Relaxed structures: I41/amd ZrSiO4(100) on Cmc21 Ag2GeS3(010)

2 cells of ZrSiO4(100) on 1 of Ag2GeS3(010), with [010] along [001]; the film is strained by −2.2% and −2.6% in the plane and +1.5% along its normal. The learned potential PET-MAD placed the film on the substrate, for up to three pairs of terminations. DFT then relaxed up to 6 Å on each side of the interface, with the rest of the substrate held and the rest of the film rigid, and the same atoms of each slab alone.

The interface (28 Ag, 14 Ge, 96 O, 42 S, 24 Si and 24 Zr atoms), relaxed in r2SCAN+rVV10:
228
Lattice="6.4303 0 0 0 11.7096 0 0 0 57.6" pbc="T T F"
S 1.327 0.003 7.067
S 0.581 4.074 7.335
S 0.574 7.641 7.337
Ge 3.257 0.003 7.932
Ag 2.877 3.694 8.042
Ag 2.874 8.009 8.038
S 4.384 1.795 8.308
S 4.378 9.916 8.305
Ge 0.153 5.856 8.478
Ag 0.551 1.867 8.631
Ag 0.548 9.848 8.632
S 4.197 5.855 8.686
Ag 3.241 1.854 10.576
S 1.04 5.859 10.629
Ag 3.248 9.854 10.579
Ge 3.373 5.855 10.804
S 0.777 1.86 11.111
S 0.781 9.85 11.111
S 3.93 4.009 11.822
S 3.93 7.701 11.822
Ge 0.181 0 12.061
Ag 6.422 4.053 12.144
Ag 6.422 7.657 12.144
S 4.275 0 12.194
S 1.06 0 14.169
Ag 3.207 4.053 14.219
Ag 3.207 7.657 14.219
Ge 3.397 0 14.302
S 0.715 4.009 14.541
S 0.715 7.701 14.541
S 3.93 1.846 15.319
S 3.93 9.864 15.319
Ag 6.422 1.802 15.642
Ge 0.181 5.855 15.558
Ag 6.422 9.908 15.642
S 4.275 5.855 15.691
Ag 3.207 1.802 17.716
S 1.06 5.855 17.667
Ag 3.207 9.908 17.716
Ge 3.397 5.855 17.799
S 0.715 1.846 18.039
S 0.715 9.864 18.039
S 3.93 4.009 18.817
S 3.93 7.701 18.817
Ge 0.181 0 19.056
Ag 6.422 4.053 19.139
Ag 6.422 7.657 19.139
S 4.275 0 19.189
S 1.06 0 21.164
Ag 3.207 4.053 21.214
Ag 3.207 7.657 21.214
Ge 3.397 0 21.297
S 0.715 4.009 21.536
S 0.715 7.701 21.536
S 3.93 1.846 22.314
S 3.93 9.864 22.314
Ag 6.422 1.802 22.637
Ge 0.181 5.855 22.553
Ag 6.422 9.908 22.637
S 4.275 5.855 22.686
Ag 3.207 1.802 24.711
S 1.06 5.855 24.662
Ag 3.207 9.908 24.711
Ge 3.397 5.855 24.794
S 0.769 9.978 25.02
S 0.696 2.065 25.147
S 4.053 7.715 25.713
S 3.88 3.991 25.78
Ge 0.291 0.127 26.052
S 4.397 11.576 26.126
Ag 0.117 7.757 26.244
Ag 6.27 4.052 26.76
Ag 2.538 3.802 27.805
S 1.289 0.06 28.152
Ge 3.671 0.155 28.251
Ag 4.12 7.798 28.325
S 1.515 7.704 28.408
S 4.368 2.134 28.702
S 5.041 5.479 28.756
Ag 6.41 9.572 28.784
Ag 0.379 2.249 29.118
Ge 0.512 6.113 29.488
S 4.136 10.1 29.539
S 1.598 4.231 30.054
O 0.423 6.673 31.298
O 0.474 0.805 31.409
O 3.604 7.559 31.377
O 3.514 1.746 31.464
O 4.822 5.295 32.406
O 1.596 8.915 32.448
O 5.688 8.931 32.384
Si 3.623 0.584 32.548
O 5.681 3.035 32.463
Si 3.656 6.435 32.508
Si 0.42 7.811 32.461
O 4.815 11.192 32.531
Si 0.423 1.915 32.56
Zr 3.619 3.424 32.636
Zr 0.438 4.864 32.649
Zr 3.645 9.291 32.568
Zr 0.414 10.806 32.642
O 2.46 11.159 32.557
O 2.456 5.35 32.678
O 1.587 3.022 32.797
O 0.379 6.832 33.752
O 3.727 7.41 33.822
O 0.36 0.942 33.862
O 3.689 1.523 33.881
O 3.706 3.845 34.703
O 0.369 4.532 34.713
O 3.653 9.701 34.682
O 0.424 10.349 34.689
O 2.445 0.09 35.925
Zr 0.429 0.544 35.939
Zr 3.652 1.958 35.933
O 1.633 2.421 35.908
Si 0.427 3.478 35.937
Si 3.651 4.882 35.931
O 2.443 5.944 35.893
Zr 0.425 6.407 35.921
Zr 3.65 7.819 35.913
O 1.628 8.258 35.911
O 5.669 8.263 35.942
Si 0.434 9.333 35.934
Si 3.646 10.731 35.922
O 4.847 0.085 35.956
O 5.669 2.403 35.965
O 4.84 5.963 35.958
O 3.643 3.862 37.167
O 0.437 4.502 37.166
O 3.643 9.717 37.167
O 0.437 10.357 37.166
O 0.431 0.933 38.04
O 3.646 1.575 38.04
O 0.431 6.788 38.04
O 3.646 7.429 38.04
Si 3.645 0.552 39.279
Si 0.433 1.956 39.279
O 1.628 3.03 39.281
O 5.669 3.029 39.277
Zr 3.648 3.462 39.28
Zr 0.43 4.9 39.28
O 2.45 5.332 39.283
O 4.84 5.336 39.276
Si 3.645 6.407 39.279
Si 0.433 7.811 39.279
O 1.628 8.885 39.281
O 5.669 8.884 39.277
Zr 3.648 9.316 39.28
Zr 0.43 10.755 39.28
O 2.45 11.187 39.283
O 4.84 11.191 39.276
O 0.427 0.935 40.519
O 3.652 1.574 40.517
O 0.427 6.79 40.519
O 3.652 7.429 40.517
O 3.647 3.861 41.392
O 0.431 4.502 41.392
O 3.647 9.716 41.392
O 0.431 10.357 41.392
O 2.454 0.102 42.629
O 4.844 0.103 42.632
Zr 0.433 0.534 42.631
Zr 3.645 1.973 42.631
O 1.625 2.408 42.627
O 5.665 2.405 42.635
Si 0.43 3.48 42.63
Si 3.648 4.883 42.631
O 2.454 5.957 42.629
O 4.844 5.957 42.632
Zr 0.433 6.389 42.631
Zr 3.645 7.827 42.631
O 1.625 8.263 42.627
O 5.665 8.259 42.635
Si 0.43 9.335 42.63
Si 3.648 10.738 42.631
O 3.643 3.862 43.87
O 0.437 4.502 43.869
O 3.643 9.717 43.87
O 0.437 10.357 43.869
O 0.431 0.933 44.744
O 3.646 1.575 44.743
O 0.431 6.788 44.744
O 3.646 7.429 44.743
Si 3.647 0.555 45.975
Si 0.431 1.953 45.976
O 1.63 3.02 45.977
O 5.663 3.021 45.974
Zr 3.647 3.48 45.989
Zr 0.431 4.882 45.987
O 2.447 5.343 45.98
O 4.845 5.343 45.973
Si 3.647 6.41 45.975
Si 0.431 7.808 45.976
O 1.63 8.875 45.977
O 5.663 8.876 45.974
Zr 3.647 9.335 45.989
Zr 0.431 10.737 45.987
O 2.447 11.198 45.98
O 4.845 11.198 45.973
O 0.429 0.917 47.21
O 3.647 1.593 47.209
O 0.429 6.771 47.21
O 3.647 7.447 47.209
O 3.651 3.924 48.079
O 0.428 4.438 48.078
O 3.651 9.779 48.079
O 0.428 10.293 48.078
Zr 0.431 0.48 49.262
Zr 3.647 2.022 49.263
Zr 0.431 6.334 49.262
Zr 3.647 7.877 49.263
O 1.599 2.375 49.449
Si 0.432 3.514 49.443
Si 3.645 4.845 49.445
O 1.599 8.229 49.449
Si 0.432 9.368 49.443
Si 3.645 10.7 49.445
O 2.479 0.131 49.454
O 4.813 0.131 49.459
O 5.694 2.375 49.457
O 2.479 5.986 49.454
O 4.813 5.986 49.459
O 5.694 8.229 49.457
O 3.644 3.675 50.525
O 0.433 4.683 50.524
O 3.644 9.53 50.525
O 0.433 10.538 50.524

The strained slab of I41/amd ZrSiO4(100) alone (96 O, 24 Si and 24 Zr atoms), relaxed in r2SCAN+rVV10:
144
Lattice="6.4303 0 0 0 11.7096 0 0 0 33.6" pbc="T T F"
O 0.446 0.75 7.233
O 3.659 1.767 7.234
O 0.446 6.605 7.233
O 3.659 7.622 7.234
Si 3.66 0.591 8.311
Si 0.444 1.927 8.31
O 1.61 3.068 8.3
O 5.71 3.068 8.297
O 2.495 5.305 8.3
O 4.825 5.305 8.299
Si 3.66 6.446 8.311
Si 0.444 7.782 8.31
O 1.61 8.923 8.3
O 5.71 8.923 8.297
O 2.495 11.16 8.3
O 4.825 11.159 8.299
Zr 3.66 3.419 8.49
Zr 0.444 4.954 8.489
Zr 3.66 9.274 8.49
Zr 0.444 10.809 8.489
O 0.444 1.006 9.674
O 3.661 1.513 9.674
O 0.444 6.861 9.674
O 3.661 7.368 9.674
O 3.661 3.846 10.545
O 0.444 4.527 10.544
O 3.661 9.701 10.545
O 0.444 10.382 10.544
O 2.461 0.099 11.775
O 4.86 0.097 11.779
Zr 0.445 0.561 11.769
Zr 3.66 1.958 11.769
O 1.644 2.42 11.775
O 5.675 2.422 11.78
Si 0.445 3.489 11.778
Si 3.66 4.885 11.779
O 2.461 5.953 11.775
O 4.86 5.952 11.779
Zr 0.445 6.416 11.769
Zr 3.66 7.813 11.769
O 1.644 8.275 11.775
O 5.675 8.277 11.78
Si 0.445 9.343 11.778
Si 3.66 10.74 11.779
O 3.656 3.868 13.012
O 0.45 4.507 13.011
O 3.656 9.723 13.012
O 0.45 10.362 13.011
O 0.444 0.939 13.886
O 3.659 1.58 13.885
O 0.444 6.794 13.886
O 3.659 7.435 13.885
Si 3.658 0.558 15.124
Si 0.446 1.961 15.124
O 1.641 3.035 15.126
O 5.682 3.035 15.122
Zr 3.661 3.467 15.125
Zr 0.443 4.905 15.125
O 2.463 5.337 15.128
O 4.853 5.341 15.121
Si 3.658 6.413 15.124
Si 0.446 7.816 15.124
O 1.641 8.89 15.126
O 5.682 8.889 15.122
Zr 3.661 9.322 15.125
Zr 0.443 10.76 15.125
O 2.463 11.192 15.128
O 4.853 11.196 15.121
O 0.441 0.94 16.364
O 3.665 1.58 16.363
O 0.441 6.795 16.364
O 3.665 7.435 16.363
O 3.659 3.866 17.237
O 0.444 4.507 17.237
O 3.659 9.721 17.237
O 0.444 10.362 17.237
O 2.467 0.107 18.474
O 4.857 0.108 18.477
Zr 0.446 0.54 18.476
Zr 3.658 1.978 18.477
O 1.638 2.414 18.472
O 5.678 2.41 18.48
Si 0.443 3.485 18.475
Si 3.661 4.889 18.476
O 2.467 5.962 18.474
O 4.857 5.963 18.477
Zr 0.446 6.394 18.476
Zr 3.658 7.833 18.477
O 1.638 8.268 18.472
O 5.678 8.265 18.48
Si 0.443 9.34 18.475
Si 3.661 10.743 18.476
O 3.656 3.868 19.715
O 0.45 4.507 19.714
O 3.656 9.723 19.715
O 0.45 10.362 19.714
O 0.444 0.939 20.589
O 3.659 1.58 20.588
O 0.444 6.794 20.589
O 3.659 7.435 20.588
Si 3.66 0.561 21.82
Si 0.444 1.958 21.821
O 1.643 3.025 21.822
O 5.676 3.026 21.819
Zr 3.66 3.486 21.834
Zr 0.444 4.887 21.832
O 2.46 5.349 21.825
O 4.858 5.348 21.819
Si 3.66 6.416 21.82
Si 0.444 7.813 21.821
O 1.643 8.88 21.822
O 5.676 8.881 21.819
Zr 3.66 9.34 21.834
Zr 0.444 10.742 21.832
O 2.46 11.204 21.825
O 4.858 11.203 21.819
O 0.442 0.922 23.055
O 3.66 1.598 23.055
O 0.442 6.777 23.055
O 3.66 7.453 23.055
O 3.664 3.929 23.924
O 0.441 4.443 23.923
O 3.664 9.784 23.924
O 0.441 10.298 23.923
Zr 0.444 0.485 25.108
Zr 3.66 2.028 25.109
Zr 0.444 6.34 25.108
Zr 3.66 7.883 25.109
O 2.492 0.137 25.299
O 4.826 0.137 25.304
O 1.612 2.38 25.294
O 5.707 2.38 25.302
Si 0.445 3.519 25.288
Si 3.658 4.851 25.29
O 2.492 5.991 25.299
O 4.826 5.991 25.304
O 1.612 8.235 25.294
O 5.707 8.235 25.302
Si 0.445 9.374 25.288
Si 3.658 10.706 25.29
O 3.658 3.681 26.37
O 0.446 4.689 26.369
O 3.658 9.536 26.37
O 0.446 10.543 26.369
